Relaxed crystal structures

MnCo2Ga2 (P-3m1), relaxed in r2SCAN:
{"group": "P-3m1", "cell": {"a": 4.06, "c": 4.828}, "sites": [["Mn", "1a", 0, 0, 0], ["Co", "2d", "1/3", "2/3", 0.1596], ["Ga", "2d", "1/3", "2/3", 0.6601]]}

Co2NiGe2 (P-6m2), relaxed in r2SCAN:
{"group": "P-6m2", "cell": {"a": 3.913, "c": 4.858}, "sites": [["Ni", "1e", "2/3", "1/3", 0], ["Co", "2g", 0, 0, 0.2614], ["Ge", "1c", "1/3", "2/3", 0], ["Ge", "1f", "2/3", "1/3", 0.5]]}

FeCo2Ge2 (P-6m2), relaxed in r2SCAN:
{"group": "P-6m2", "cell": {"a": 4.004, "c": 4.833}, "sites": [["Fe", "1e", "2/3", "1/3", 0], ["Co", "2g", 0, 0, 0.2542], ["Ge", "1c", "1/3", "2/3", 0], ["Ge", "1f", "2/3", "1/3", 0.5]]}

Co2ZnGa2 (C2/m), relaxed in r2SCAN:
{"group": "C2/m", "cell": {"a": 7.315, "b": 3.887, "c": 4.856, "beta": 92.81}, "sites": [["Co", "4i", 0.3234, 0, 0.1343], ["Zn", "2a", 0, 0, 0], ["Ga", "4i", 0.3446, 0, 0.6368]]}

FeCo2Ir2 (R3m), relaxed in r2SCAN:
{"group": "R3m", "cell": {"a": 2.68, "c": 30.912}, "sites": [["Co", "3a", 0, 0, 0], ["Fe", "3a", 0, 0, 0.1373], ["Co", "3a", 0, 0, 0.8642], ["Ir", "3a", 0, 0, 0.2665], ["Ir", "3a", 0, 0, 0.7348]]}

VCo2Pt2 (R-3m), relaxed in r2SCAN:
{"group": "R-3m", "cell": {"a": 2.69, "c": 31.726}, "sites": [["V", "3a", 0, 0, 0], ["Co", "6c", 0, 0, 0.1379], ["Pt", "6c", 0, 0, 0.2648]]}

MnCo2P2 (I4/mmm), relaxed in r2SCAN:
{"group": "I4/mmm", "cell": {"a": 3.714, "c": 8.911}, "sites": [["Mn", "2a", 0, 0, 0], ["Co", "4d", 0, 0.5, 0.25], ["P", "4e", 0, 0, 0.3793]]}
